Relaxed point defects in K2Mg2PAs (Pmma)

Each is one defect in a periodic cell, named by the atoms that it adds and removes. Nearby atoms may have rearranged, and its site needn't be the most stable one. Unless it was free, the lattice is the bulk crystal's, which may come from another functional.

One interstitial Mg atom (As8K16Mg17P8, charge +1, atomic moments summing to 0.4 μB), relaxed in r2SCAN:
49
Lattice="6.362 -6.3616 -7.6651 6.362 6.3616 -7.6651 6.362 -6.3616 7.6651" pbc="T T T"
K 11.048 0.024 -12.609
K 11.073 -3.108 -10.475
As 14.417 -3.062 -9.351
As 7.993 -3.196 -9.135
P 11.115 0.024 -9.074
As 7.962 3.195 -9.143
Mg 12.83 -4.685 -8.061
Mg 15.96 -4.72 -7.775
Mg 12.793 -1.506 -7.766
Mg 9.574 -4.827 -7.68
Mg 6.377 -1.565 -7.668
Mg 9.543 -1.542 -7.729
Mg 9.536 1.57 -7.691
Mg 6.393 -4.816 -7.645
P 14.306 -6.232 -6.428
P 7.946 -6.363 -6.282
As 11.259 -3.193 -6.308
P 7.98 -0.019 -6.299
Mg 12.014 -5.604 -5.529
K 8.014 -3.172 -4.995
K 14.405 -3.069 -4.959
K 7.813 3.021 -5.033
K 4.77 0.014 -4.932
K 11.168 -0.049 -4.94
K 9.921 -7.492 -4
K 8.026 -0.06 -2.886
K 14.222 -6.348 -2.796
K 7.596 -6.089 -2.802
K 11.153 -3.285 -2.77
K 11.377 -9.798 -2.719
K 4.75 -3.141 -2.75
As 7.931 -3.142 -1.491
P 4.781 0.019 -1.444
P 11.151 -0.004 -1.415
P 11.161 -6.338 -1.324
Mg 9.558 -1.556 -0.083
Mg 9.578 -7.878 -0.044
Mg 6.345 -4.762 0.021
Mg 9.531 -4.784 -0.016
Mg 12.723 -4.795 -0.016
Mg 12.724 -1.563 -0.026
Mg 3.189 -1.547 0.016
Mg 6.335 -1.532 -0.047
As 11.143 -9.542 1.445
P 7.947 -6.346 1.355
As 11.1 -3.148 1.447
As 4.773 -3.175 1.473
K 7.95 -3.114 2.681
K 7.984 -6.365 4.865

P in place of one K atom (As8K15Mg16P9, charge +2), loosely relaxed in r2SCAN:
48
Lattice="6.362 -6.3616 -7.6651 6.362 6.3616 -7.6651 6.362 -6.3616 7.6651" pbc="T T T"
K 11.418 0.017 -12.5
K 11.191 -3.273 -10.473
As 14.313 -3.303 -9.171
As 8.033 -3.157 -9.228
As 8.014 3.143 -9.232
P 11.417 0.149 -9.035
Mg 9.57 -4.835 -7.765
Mg 12.738 -4.895 -7.69
Mg 15.925 -4.859 -7.711
Mg 12.712 -1.805 -7.728
Mg 6.425 -1.577 -7.721
Mg 6.463 1.548 -7.704
Mg 9.537 -1.666 -7.607
Mg 9.508 1.668 -7.594
P 7.936 -6.349 -6.472
P 14.348 -6.442 -6.319
P 8.054 -0.024 -6.346
As 11.15 -3.241 -6.208
K 14.374 -3.298 -5.033
K 4.893 -0.046 -4.992
K 7.929 -3.412 -4.93
K 11.019 -0.075 -4.844
K 7.911 3.493 -4.81
K 10.689 -6.331 -4.674
K 14.263 -6.36 -2.888
K 7.941 -0.03 -2.852
K 4.766 -3.154 -2.829
K 11.197 -3.225 -2.789
K 11.17 -9.589 -2.75
As 7.83 -3.386 -1.463
P 4.806 -0.051 -1.478
P 11.118 -0.076 -1.474
P 11.252 -6.356 -1.404
P 7.332 -5.874 -1.396
Mg 9.603 -7.977 -0.271
Mg 12.729 -11.169 -0.103
Mg 9.753 -4.78 -0.095
Mg 12.757 -1.587 -0.1
Mg 3.158 -1.532 -0.097
Mg 6.269 -1.507 0.086
Mg 9.65 -1.55 0.074
Mg 6.144 -4.525 0.36
P 7.881 -6.3 0.888
As 11.138 -9.541 1.368
As 11.194 -3.204 1.442
As 4.646 -3.037 1.623
K 8.046 -3.064 2.752
K 7.966 -6.372 4.849

P in place of one K atom (As8K15Mg16P9, charge -2), loosely relaxed in r2SCAN:
48
Lattice="6.362 -6.3616 -7.6651 6.362 6.3616 -7.6651 6.362 -6.3616 7.6651" pbc="T T T"
K 11.897 0.071 -12.108
K 11.103 -3.204 -10.414
As 7.954 -3.231 -9.164
As 14.317 -3.24 -9.154
As 7.955 3.094 -9.215
P 10.963 -0.127 -8.984
Mg 12.739 -1.581 -7.762
Mg 9.56 -4.857 -7.72
Mg 12.716 -4.846 -7.652
Mg 15.917 -4.845 -7.651
Mg 6.393 1.49 -7.66
Mg 9.516 1.49 -7.659
Mg 6.41 -1.63 -7.613
Mg 9.498 -1.631 -7.614
P 7.956 -6.439 -6.498
P 14.317 -6.39 -6.284
As 11.134 -3.25 -6.192
P 7.955 -0.033 -6.192
K 7.953 -3.227 -4.96
K 14.316 -3.226 -4.98
K 4.724 -0.03 -4.98
K 11.186 -0.033 -4.98
K 7.955 3.262 -4.932
K 10.379 -6.292 -4.443
K 14.316 -6.439 -2.882
K 7.952 0.103 -2.827
K 11.17 -9.565 -2.749
K 4.899 -3.237 -2.727
K 11.012 -3.237 -2.726
P 7.956 -4.955 -2.377
P 4.767 -0.008 -1.459
P 11.142 -0.008 -1.458
As 7.956 -2.788 -1.443
P 11.307 -6.488 -1.32
Mg 6.44 -4.961 -0.28
Mg 9.47 -4.959 -0.278
Mg 12.712 -11.219 -0.054
Mg 9.532 -7.941 -0.097
Mg 3.186 -1.621 -0.095
Mg 12.724 -1.621 -0.094
Mg 6.261 -1.514 0.09
Mg 9.65 -1.514 0.09
P 7.954 -6.398 1.374
As 4.754 -3.236 1.42
As 11.157 -3.236 1.422
As 11.137 -9.611 1.473
K 7.953 -3.252 2.59
K 7.953 -6.404 4.882

P in place of one K atom (As8K15Mg16P9, charge -4), relaxed in r2SCAN:
48
Lattice="6.362 -6.3616 -7.6651 6.362 6.3616 -7.6651 6.362 -6.3616 7.6651" pbc="T T T"
K 11.682 -0.002 -12.179
K 11.119 -3.246 -10.39
As 7.955 -3.181 -9.181
As 7.955 3.176 -9.181
As 14.317 -3.518 -9.054
P 10.834 -0.002 -8.97
Mg 12.916 -1.382 -8.259
Mg 9.554 -4.799 -7.698
Mg 12.708 -4.873 -7.534
Mg 15.927 -4.871 -7.532
Mg 6.42 -1.593 -7.546
Mg 9.49 -1.591 -7.548
Mg 6.421 1.585 -7.548
Mg 9.491 1.588 -7.547
P 7.954 -6.364 -6.535
As 11.082 -3.239 -6.161
P 14.318 -6.364 -6.073
P 7.956 -0.002 -6.122
K 14.316 -3.05 -5.146
K 4.629 -0.005 -5.14
K 11.285 0 -5.14
K 7.952 -3.743 -4.59
K 7.952 3.736 -4.59
K 10.591 -6.364 -4.515
K 7.954 -0.003 -2.866
K 14.315 -6.365 -2.78
K 11.153 -9.605 -2.722
K 4.757 -3.122 -2.722
K 11.153 -3.124 -2.724
P 7.956 -6.367 -2.448
As 7.954 -2.849 -1.39
P 4.775 -0.003 -1.418
P 11.133 -0.003 -1.419
P 11.439 -6.365 -1.304
Mg 9.348 -7.735 -0.606
Mg 6.565 -4.996 -0.611
Mg 9.357 -4.985 -0.593
Mg 12.718 -11.162 -0.033
Mg 3.191 -1.567 -0.032
Mg 12.717 -1.567 -0.033
Mg 6.344 -1.497 0.133
Mg 9.563 -1.495 0.131
P 7.956 -6.364 1.287
As 11.193 -9.604 1.507
As 4.714 -3.122 1.51
As 11.19 -3.128 1.504
K 7.95 -3.315 2.519
K 7.955 -6.364 4.951

P in place of one K atom (As8K15Mg16P9, charge +1, atomic moments summing to 0.5 μB), loosely relaxed in r2SCAN:
48
Lattice="6.362 -6.3616 -7.6651 6.362 6.3616 -7.6651 6.362 -6.3616 7.6651" pbc="T T T"
K 11.377 -0.003 -12.502
K 11.185 -3.255 -10.47
As 8.018 -3.165 -9.212
As 8.018 3.158 -9.211
As 14.321 -3.358 -9.144
P 11.246 -0.002 -9.016
Mg 15.947 -4.854 -7.654
Mg 9.559 -4.833 -7.738
Mg 6.418 -1.566 -7.706
Mg 6.419 1.561 -7.703
Mg 12.739 -4.911 -7.635
Mg 12.679 -1.926 -7.641
Mg 9.533 -1.657 -7.602
Mg 9.533 1.651 -7.599
P 7.95 -6.364 -6.429
P 8.033 -0.004 -6.343
P 14.363 -6.362 -6.21
As 11.109 -3.273 -6.142
K 14.383 -3.282 -4.973
K 4.856 -0.003 -5.021
K 11.104 -0.005 -4.93
K 7.936 -3.441 -4.841
K 7.936 3.441 -4.838
K 10.783 -6.363 -4.699
K 7.976 -0.004 -2.884
K 11.174 -9.586 -2.76
K 14.296 -6.363 -2.833
K 4.824 -3.121 -2.8
K 11.174 -3.146 -2.761
As 7.959 -3.012 -1.478
P 4.795 -0.004 -1.456
P 11.166 -0.005 -1.452
P 7.121 -6.361 -1.412
P 11.224 -6.363 -1.413
Mg 9.595 -7.98 -0.246
Mg 9.596 -4.748 -0.24
Mg 12.745 -11.156 -0.073
Mg 12.746 -1.574 -0.071
Mg 3.196 -1.535 -0.073
Mg 6.319 -4.441 0.031
Mg 6.378 -1.456 0.032
Mg 9.586 -1.515 0.013
P 7.823 -6.366 0.865
As 11.152 -9.519 1.409
As 11.153 -3.21 1.412
As 4.747 -3.093 1.525
K 8.023 -3.079 2.694
K 7.963 -6.365 4.893

P in place of one K atom (As8K15Mg16P9, charge -1, atomic moments summing to 0.5 μB), loosely relaxed in r2SCAN:
48
Lattice="6.362 -6.3616 -7.6651 6.362 6.3616 -7.6651 6.362 -6.3616 7.6651" pbc="T T T"
K 11.754 0.029 -12.247
K 11.132 -3.2 -10.414
As 7.954 -3.209 -9.183
As 7.956 3.103 -9.213
As 14.317 -3.236 -9.149
P 11.033 -0.073 -9.008
Mg 12.753 -1.575 -7.755
Mg 9.562 -4.848 -7.738
Mg 12.721 -4.841 -7.658
Mg 15.912 -4.841 -7.658
Mg 6.391 1.507 -7.67
Mg 9.519 1.507 -7.669
Mg 6.394 -1.614 -7.639
Mg 9.515 -1.616 -7.639
P 7.955 -6.427 -6.505
P 14.317 -6.401 -6.279
As 11.129 -3.24 -6.21
P 7.955 -0.034 -6.239
K 7.952 -3.291 -4.963
K 14.316 -3.219 -4.987
K 4.756 -0.052 -4.943
K 11.154 -0.052 -4.943
K 7.955 3.29 -4.931
K 10.521 -6.334 -4.583
K 14.317 -6.419 -2.874
K 7.953 0.1 -2.852
K 11.14 -9.563 -2.749
K 4.82 -3.243 -2.744
K 11.093 -3.242 -2.742
P 7.95 -5.053 -2.272
As 7.956 -2.875 -1.532
P 4.797 -0.031 -1.457
P 11.114 -0.03 -1.457
P 11.237 -6.433 -1.345
Mg 12.71 -11.21 -0.073
Mg 9.519 -7.936 -0.09
Mg 6.412 -4.937 -0.11
Mg 9.496 -4.937 -0.112
Mg 3.188 -1.613 -0.105
Mg 12.722 -1.613 -0.104
Mg 6.278 -1.514 0.106
Mg 9.633 -1.514 0.106
P 7.955 -6.4 1.432
As 4.769 -3.228 1.426
As 11.14 -3.227 1.427
As 11.142 -9.601 1.454
K 7.954 -3.228 2.68
K 7.953 -6.4 4.876

P in place of one K atom (As8K15Mg16P9, charge -3, atomic moments summing to 0.5 μB), relaxed in r2SCAN:
48
Lattice="6.362 -6.3616 -7.6651 6.362 6.3616 -7.6651 6.362 -6.3616 7.6651" pbc="T T T"
K 11.7 -0.001 -12.205
K 11.122 -3.184 -10.396
As 7.954 -3.169 -9.179
As 7.956 3.163 -9.179
As 14.312 -3.38 -9.123
P 10.851 -0.008 -8.966
Mg 12.838 -1.416 -8.039
Mg 9.563 -4.799 -7.736
Mg 12.705 -4.849 -7.601
Mg 15.928 -4.842 -7.601
Mg 6.42 -1.574 -7.558
Mg 9.483 -1.575 -7.558
Mg 6.427 1.57 -7.558
Mg 9.491 1.569 -7.558
P 7.955 -6.364 -6.549
P 14.318 -6.365 -6.201
As 11.115 -3.218 -6.201
P 7.956 -0.002 -6.102
K 14.319 -3.106 -5.091
K 4.678 -0.006 -5.037
K 11.233 0.002 -5.036
K 7.953 -3.625 -4.731
K 7.955 3.62 -4.731
K 10.572 -6.366 -4.538
K 14.314 -6.364 -2.82
K 7.953 -0.003 -2.831
K 11.15 -9.543 -2.727
K 4.762 -3.186 -2.727
K 11.153 -3.184 -2.73
P 7.954 -6.367 -2.362
As 7.96 -2.988 -1.458
P 4.794 -0.004 -1.456
P 11.115 -0.002 -1.457
P 11.42 -6.359 -1.301
Mg 9.41 -7.75 -0.412
Mg 6.5 -4.979 -0.411
Mg 9.434 -4.951 -0.374
Mg 12.708 -11.159 -0.069
Mg 3.201 -1.569 -0.069
Mg 12.709 -1.568 -0.07
Mg 6.344 -1.525 0.064
Mg 9.568 -1.519 0.064
P 7.955 -6.365 1.393
As 11.159 -9.581 1.465
As 4.75 -3.145 1.467
As 11.157 -3.149 1.464
K 7.95 -3.261 2.575
K 7.953 -6.364 4.919

P in place of one Mg atom (As8K16Mg15P9, charge +1), relaxed in r2SCAN:
48
Lattice="6.362 -6.3616 -7.6651 6.362 6.3616 -7.6651 6.362 -6.3616 7.6651" pbc="T T T"
K 11.117 0.009 -12.55
K 11.155 -3.168 -10.406
As 7.983 -3.164 -9.172
As 7.944 3.172 -9.157
As 14.319 -3.183 -9.149
P 11.143 0.009 -9.047
Mg 9.569 -4.761 -7.708
Mg 12.721 -4.792 -7.669
Mg 6.367 -1.571 -7.672
Mg 12.724 -1.555 -7.668
Mg 9.563 -1.541 -7.651
Mg 9.539 1.559 -7.664
Mg 15.87 -4.772 -7.632
P 7.845 -6.299 -6.397
P 14.315 -6.354 -6.282
P 7.952 -0.006 -6.274
As 11.128 -3.182 -6.186
K 7.922 -3.177 -4.986
K 11.159 -6.354 -4.886
K 14.294 -3.169 -4.933
K 4.767 0.005 -4.876
K 11.146 0.013 -4.885
K 7.955 3.151 -4.937
K 14.32 -6.354 -2.797
K 7.936 -6.35 -2.788
K 7.928 0.005 -2.785
K 11.168 -9.546 -2.681
K 4.784 -3.193 -2.728
K 11.125 -3.215 -2.735
As 7.968 -3.153 -1.479
P 11.134 -6.37 -1.397
P 4.763 0.009 -1.389
P 11.219 0.047 -1.278
Mg 3.193 -1.578 -0.071
P 12.715 -11.315 -0.008
Mg 9.525 -7.906 -0.026
Mg 6.361 -4.786 -0.003
Mg 9.545 -4.806 -0.006
Mg 12.723 -4.829 -0.002
Mg 12.718 -1.662 -0.004
Mg 6.358 -1.549 -0.004
Mg 9.522 -1.583 0.062
P 7.945 -6.358 1.378
As 11.118 -9.548 1.487
As 11.136 -3.192 1.485
As 4.75 -3.149 1.475
K 7.939 -3.191 2.722
K 7.962 -6.344 4.884

P in place of one Mg atom (As8K16Mg15P9, charge +2, atomic moments summing to 0.5 μB), relaxed in r2SCAN:
48
Lattice="6.362 -6.3616 -7.6651 6.362 6.3616 -7.6651 6.362 -6.3616 7.6651" pbc="T T T"
K 11.102 -0.018 -12.529
K 11.142 -3.18 -10.395
As 14.313 -3.189 -9.155
As 7.94 3.18 -9.158
As 7.864 -3.28 -9.084
P 11.117 -0.016 -9.043
Mg 9.604 -4.779 -7.685
Mg 12.721 -4.795 -7.668
Mg 15.836 -4.785 -7.654
Mg 12.723 -1.566 -7.669
Mg 9.533 1.56 -7.667
Mg 9.561 -1.543 -7.597
P 7.773 -6.202 -6.425
P 14.316 -6.352 -6.274
P 7.943 -0.003 -6.271
As 11.132 -3.187 -6.182
K 11.186 -6.352 -4.872
K 7.962 -3.153 -4.944
K 14.303 -3.18 -4.942
K 4.769 0.003 -4.888
K 11.159 0.026 -4.878
K 7.947 3.139 -4.932
K 14.317 -6.353 -2.787
K 7.923 -6.336 -2.796
K 7.898 0.007 -2.799
K 11.127 -9.519 -2.726
K 4.799 -3.214 -2.737
K 11.135 -3.223 -2.739
As 7.983 -3.143 -1.469
P 11.142 -6.366 -1.4
P 4.765 0.011 -1.396
P 11.297 0.149 -1.248
Mg 9.524 -7.906 -0.082
Mg 3.2 -1.581 -0.107
P 12.715 -11.238 -0.006
Mg 12.727 -7.878 -0.006
Mg 6.361 -4.796 -0.003
Mg 9.551 -4.804 -0.004
Mg 12.723 -4.811 -0.003
Mg 12.721 -1.653 -0.003
Mg 6.359 -1.548 -0.003
Mg 9.519 -1.583 0.098
As 11.233 -9.657 1.403
P 7.971 -6.382 1.372
As 11.142 -3.183 1.486
As 4.737 -3.141 1.465
K 7.923 -3.21 2.73
K 7.978 -6.374 4.86

As in place of one K atom (As9K15Mg16P8, charge +2), loosely relaxed in r2SCAN:
48
Lattice="6.362 -6.3616 -7.6651 6.362 6.3616 -7.6651 6.362 -6.3616 7.6651" pbc="T T T"
K 11.387 0.012 -12.517
K 11.184 -3.247 -10.462
As 14.304 -3.27 -9.155
As 8.02 -3.161 -9.225
As 8.006 3.151 -9.23
P 11.343 0.096 -9.045
Mg 9.561 -4.835 -7.761
Mg 12.724 -4.888 -7.682
Mg 15.929 -4.852 -7.702
Mg 12.688 -1.791 -7.679
Mg 6.423 -1.578 -7.715
Mg 6.455 1.558 -7.701
Mg 9.536 -1.66 -7.623
Mg 9.506 1.662 -7.61
P 7.936 -6.35 -6.454
P 8.046 -0.022 -6.353
P 14.343 -6.431 -6.322
As 11.134 -3.246 -6.194
K 14.368 -3.302 -5.011
K 4.89 -0.04 -4.976
K 7.933 -3.4 -4.93
K 11.017 -0.061 -4.847
K 7.926 3.474 -4.826
K 10.735 -6.343 -4.699
K 14.274 -6.362 -2.872
K 7.938 -0.014 -2.855
K 11.161 -9.575 -2.757
K 4.777 -3.163 -2.815
K 11.182 -3.22 -2.782
As 7.419 -5.966 -1.529
As 7.868 -3.323 -1.475
P 11.12 -0.058 -1.47
P 4.801 -0.043 -1.476
P 11.228 -6.352 -1.39
Mg 9.623 -7.991 -0.214
Mg 12.731 -11.168 -0.099
Mg 9.742 -4.761 -0.066
Mg 12.755 -1.579 -0.095
Mg 3.16 -1.533 -0.092
Mg 6.277 -1.51 0.068
Mg 9.638 -1.549 0.053
Mg 6.171 -4.561 0.292
P 7.91 -6.325 0.941
As 11.147 -9.548 1.39
As 11.194 -3.19 1.449
As 4.669 -3.065 1.589
K 8.03 -3.065 2.742
K 7.965 -6.369 4.846

As in place of one K atom (As9K15Mg16P8, charge -2), loosely relaxed in r2SCAN:
48
Lattice="6.362 -6.3616 -7.6651 6.362 6.3616 -7.6651 6.362 -6.3616 7.6651" pbc="T T T"
K 11.782 0.057 -12.186
K 11.109 -3.197 -10.404
As 7.955 -3.227 -9.163
As 14.317 -3.242 -9.154
As 7.955 3.094 -9.211
P 10.958 -0.111 -8.978
Mg 12.745 -1.563 -7.775
Mg 9.56 -4.856 -7.723
Mg 12.72 -4.841 -7.653
Mg 15.914 -4.841 -7.653
Mg 6.411 -1.621 -7.612
Mg 9.499 -1.621 -7.613
Mg 6.398 1.495 -7.646
Mg 9.511 1.495 -7.645
P 7.956 -6.435 -6.496
P 14.317 -6.392 -6.274
As 11.139 -3.241 -6.205
P 7.956 -0.03 -6.176
K 7.953 -3.229 -4.99
K 14.317 -3.214 -4.987
K 4.728 -0.034 -4.969
K 11.182 -0.037 -4.968
K 7.954 3.298 -4.91
K 10.49 -6.305 -4.522
K 14.317 -6.431 -2.864
K 7.954 0.073 -2.812
K 11.164 -9.558 -2.738
K 4.896 -3.253 -2.735
K 11.015 -3.255 -2.735
As 7.954 -5.066 -2.459
P 4.774 -0.013 -1.455
P 11.136 -0.013 -1.455
As 7.955 -2.83 -1.408
P 11.314 -6.474 -1.314
Mg 6.427 -4.94 -0.242
Mg 9.483 -4.94 -0.243
Mg 12.712 -11.217 -0.057
Mg 9.526 -7.923 -0.111
Mg 3.182 -1.621 -0.095
Mg 12.728 -1.62 -0.094
Mg 6.262 -1.518 0.093
Mg 9.648 -1.517 0.093
P 7.954 -6.392 1.386
As 4.749 -3.231 1.437
As 11.161 -3.228 1.437
As 11.132 -9.603 1.46
K 7.953 -3.246 2.606
K 7.954 -6.403 4.886

As in place of one K atom (As9K15Mg16P8, charge -4), loosely relaxed in r2SCAN:
48
Lattice="6.362 -6.3616 -7.6651 6.362 6.3616 -7.6651 6.362 -6.3616 7.6651" pbc="T T T"
K 11.628 -0.002 -12.223
K 11.141 -3.213 -10.389
As 7.956 -3.174 -9.184
As 7.957 3.168 -9.184
As 14.316 -3.513 -9.048
P 10.839 -0.003 -8.96
Mg 12.896 -1.402 -8.198
Mg 9.557 -4.799 -7.714
Mg 12.713 -4.874 -7.538
Mg 15.922 -4.871 -7.537
Mg 6.42 -1.588 -7.546
Mg 9.489 -1.586 -7.547
Mg 6.422 1.581 -7.548
Mg 9.492 1.582 -7.545
P 7.953 -6.364 -6.557
As 11.093 -3.23 -6.175
P 14.319 -6.364 -6.066
P 7.954 -0.002 -6.111
K 14.316 -3.063 -5.126
K 4.643 -0.004 -5.108
K 11.269 0.001 -5.109
K 10.646 -6.366 -4.558
K 7.954 -3.704 -4.632
K 7.955 3.697 -4.634
K 7.955 -0.005 -2.854
K 14.315 -6.364 -2.77
K 11.13 -9.573 -2.723
K 4.778 -3.155 -2.723
K 11.13 -3.157 -2.724
As 7.954 -6.369 -2.527
As 7.953 -2.851 -1.383
P 4.785 -0.004 -1.428
P 11.124 -0.003 -1.428
P 11.433 -6.365 -1.292
Mg 6.546 -4.977 -0.551
Mg 9.366 -7.752 -0.549
Mg 9.377 -4.964 -0.534
Mg 12.715 -1.569 -0.05
Mg 12.715 -11.16 -0.05
Mg 3.194 -1.568 -0.048
Mg 6.35 -1.495 0.13
Mg 9.558 -1.494 0.127
P 7.958 -6.364 1.309
As 11.182 -9.594 1.493
As 4.727 -3.133 1.494
As 11.179 -3.139 1.49
K 7.949 -3.304 2.541
K 7.953 -6.364 4.951

As in place of one K atom (As9K15Mg16P8, charge +1, atomic moments summing to 0.5 μB), loosely relaxed in r2SCAN:
48
Lattice="6.362 -6.3616 -7.6651 6.362 6.3616 -7.6651 6.362 -6.3616 7.6651" pbc="T T T"
K 11.347 0.017 -12.57
K 11.208 -3.212 -10.428
As 8.017 -3.157 -9.204
As 14.33 -3.24 -9.151
As 7.995 3.134 -9.209
P 11.289 0.125 -9.057
Mg 9.584 -4.829 -7.76
Mg 12.749 -4.848 -7.694
Mg 15.921 -4.832 -7.7
Mg 6.404 -1.578 -7.692
Mg 12.856 -1.587 -7.678
Mg 6.417 1.54 -7.694
Mg 9.528 -1.668 -7.598
Mg 9.545 1.648 -7.623
P 7.963 -6.373 -6.469
P 14.335 -6.446 -6.324
P 8.052 -0.012 -6.334
As 11.172 -3.2 -6.236
K 14.358 -3.222 -4.996
K 7.931 -3.42 -4.944
K 4.807 -0.035 -4.945
K 11.112 -0.076 -4.822
K 7.946 3.447 -4.848
K 10.811 -6.364 -4.749
K 14.273 -6.365 -2.858
K 7.946 0.004 -2.853
K 11.159 -3.255 -2.75
K 4.724 -3.116 -2.817
K 11.144 -9.546 -2.74
As 7.034 -5.617 -2.252
As 7.847 -3.337 -1.502
P 11.113 -0.06 -1.456
P 4.819 -0.039 -1.46
P 11.202 -6.375 -1.377
Mg 12.738 -11.175 -0.096
Mg 9.563 -7.941 -0.11
Mg 3.188 -1.56 -0.092
Mg 12.755 -1.595 -0.101
Mg 9.573 -4.912 -0.026
Mg 6.295 -1.558 0.043
Mg 9.652 -1.533 0.074
Mg 6.382 -4.788 0.331
As 11.167 -9.572 1.401
As 11.157 -3.211 1.417
P 8.002 -6.401 1.464
As 4.752 -3.15 1.535
K 8.037 -3.146 2.77
K 7.976 -6.378 4.846

As in place of one K atom (As9K15Mg16P8, charge -1, atomic moments summing to 0.5 μB), loosely relaxed in r2SCAN:
48
Lattice="6.362 -6.3616 -7.6651 6.362 6.3616 -7.6651 6.362 -6.3616 7.6651" pbc="T T T"
K 11.662 0.021 -12.316
K 11.138 -3.192 -10.406
As 7.954 -3.197 -9.186
As 7.955 3.107 -9.213
As 14.317 -3.237 -9.147
P 11.036 -0.05 -9.006
Mg 12.762 -1.552 -7.763
Mg 9.56 -4.842 -7.745
Mg 12.722 -4.839 -7.664
Mg 15.911 -4.839 -7.663
Mg 6.395 1.52 -7.658
Mg 9.515 1.52 -7.657
Mg 6.392 -1.605 -7.641
Mg 9.518 -1.605 -7.641
P 7.955 -6.418 -6.51
P 14.317 -6.412 -6.286
As 11.134 -3.23 -6.222
P 7.955 -0.031 -6.234
K 7.954 -3.301 -4.975
K 14.317 -3.208 -4.994
K 4.76 -0.053 -4.931
K 11.15 -0.052 -4.931
K 7.953 3.327 -4.907
K 10.613 -6.342 -4.653
K 14.317 -6.406 -2.863
K 7.954 0.06 -2.836
K 11.133 -9.553 -2.741
K 4.823 -3.251 -2.748
K 11.088 -3.252 -2.748
As 7.954 -5.238 -2.342
As 7.955 -2.955 -1.483
P 4.798 -0.032 -1.458
P 11.112 -0.032 -1.457
P 11.235 -6.41 -1.342
Mg 12.711 -11.203 -0.079
Mg 9.51 -7.913 -0.099
Mg 6.401 -4.911 -0.064
Mg 9.509 -4.91 -0.065
Mg 3.182 -1.608 -0.106
Mg 12.727 -1.609 -0.105
Mg 6.275 -1.529 0.092
Mg 9.635 -1.528 0.092
As 11.137 -9.592 1.444
As 4.756 -3.215 1.448
As 11.153 -3.214 1.449
P 7.955 -6.393 1.455
K 7.954 -3.217 2.688
K 7.953 -6.395 4.88

As in place of one K atom (As9K15Mg16P8, charge -3, atomic moments summing to 0.5 μB), relaxed in r2SCAN:
48
Lattice="6.362 -6.3616 -7.6651 6.362 6.3616 -7.6651 6.362 -6.3616 7.6651" pbc="T T T"
K 11.625 -0.001 -12.262
K 11.14 -3.158 -10.396
As 7.953 -3.16 -9.182
As 7.956 3.155 -9.182
As 14.312 -3.373 -9.113
P 10.859 -0.007 -8.954
Mg 12.823 -1.432 -7.997
Mg 9.563 -4.796 -7.75
Mg 12.71 -4.849 -7.604
Mg 15.923 -4.842 -7.604
Mg 6.421 -1.57 -7.554
Mg 9.483 -1.572 -7.554
Mg 6.427 1.566 -7.554
Mg 9.49 1.565 -7.554
P 7.955 -6.364 -6.573
P 14.318 -6.365 -6.191
As 11.12 -3.214 -6.207
P 7.956 -0.002 -6.093
K 14.319 -3.113 -5.074
K 4.689 -0.007 -5.015
K 11.224 0.001 -5.015
K 7.952 -3.63 -4.742
K 7.955 3.623 -4.743
K 10.647 -6.366 -4.596
K 14.315 -6.364 -2.805
K 7.952 -0.004 -2.826
K 11.129 -9.518 -2.727
K 4.78 -3.212 -2.728
K 11.133 -3.21 -2.731
As 7.955 -6.368 -2.458
P 4.801 -0.004 -1.459
P 11.108 -0.002 -1.459
As 7.96 -2.995 -1.448
P 11.413 -6.359 -1.288
Mg 9.426 -7.769 -0.365
Mg 6.483 -4.96 -0.364
Mg 9.448 -4.935 -0.332
Mg 12.708 -11.157 -0.082
Mg 3.202 -1.572 -0.083
Mg 12.709 -1.571 -0.084
Mg 6.349 -1.525 0.061
Mg 9.562 -1.52 0.061
P 7.955 -6.364 1.403
As 11.153 -9.575 1.458
As 4.757 -3.152 1.459
As 11.152 -3.154 1.459
K 7.95 -3.253 2.591
K 7.953 -6.364 4.918

As in place of one Mg atom (As9K16Mg15P8, charge +1), relaxed in r2SCAN:
48
Lattice="6.362 -6.3616 -7.6651 6.362 6.3616 -7.6651 6.362 -6.3616 7.6651" pbc="T T T"
K 11.123 -0.004 -12.543
K 11.155 -3.178 -10.397
As 7.974 -3.164 -9.157
As 7.946 3.181 -9.155
As 14.318 -3.185 -9.149
P 11.133 -0.005 -9.05
Mg 9.583 -4.792 -7.679
Mg 12.723 -4.8 -7.669
Mg 15.862 -4.797 -7.659
Mg 12.723 -1.561 -7.669
Mg 9.539 1.561 -7.667
Mg 9.566 -1.537 -7.632
P 7.938 -6.357 -6.306
P 14.313 -6.358 -6.277
P 7.949 -0.001 -6.274
As 11.129 -3.184 -6.188
K 7.945 -3.173 -4.951
K 11.156 -6.36 -4.879
K 14.293 -3.178 -4.941
K 4.768 0.019 -4.875
K 11.144 0.01 -4.887
K 7.956 3.158 -4.938
K 7.938 -6.352 -2.785
K 14.317 -6.342 -2.796
K 7.927 -0.001 -2.796
K 11.139 -9.539 -2.718
K 4.783 -3.192 -2.721
K 11.125 -3.206 -2.735
As 7.957 -3.168 -1.477
P 11.135 -6.364 -1.398
P 4.767 0.005 -1.394
P 11.136 -0.005 -1.371
Mg 3.202 -1.581 -0.051
As 12.722 -11.204 -0.007
Mg 9.519 -7.9 -0.041
Mg 12.725 -7.889 -0.004
Mg 6.36 -4.798 -0.004
Mg 9.544 -4.802 -0.003
Mg 12.722 -4.805 -0.004
Mg 6.36 -1.556 -0.004
Mg 9.517 -1.583 0.043
Mg 12.719 -1.618 -0.005
P 7.951 -6.368 1.379
As 11.116 -9.532 1.484
As 4.763 -3.166 1.471
As 11.135 -3.182 1.483
K 7.94 -3.191 2.715
K 7.958 -6.364 4.871
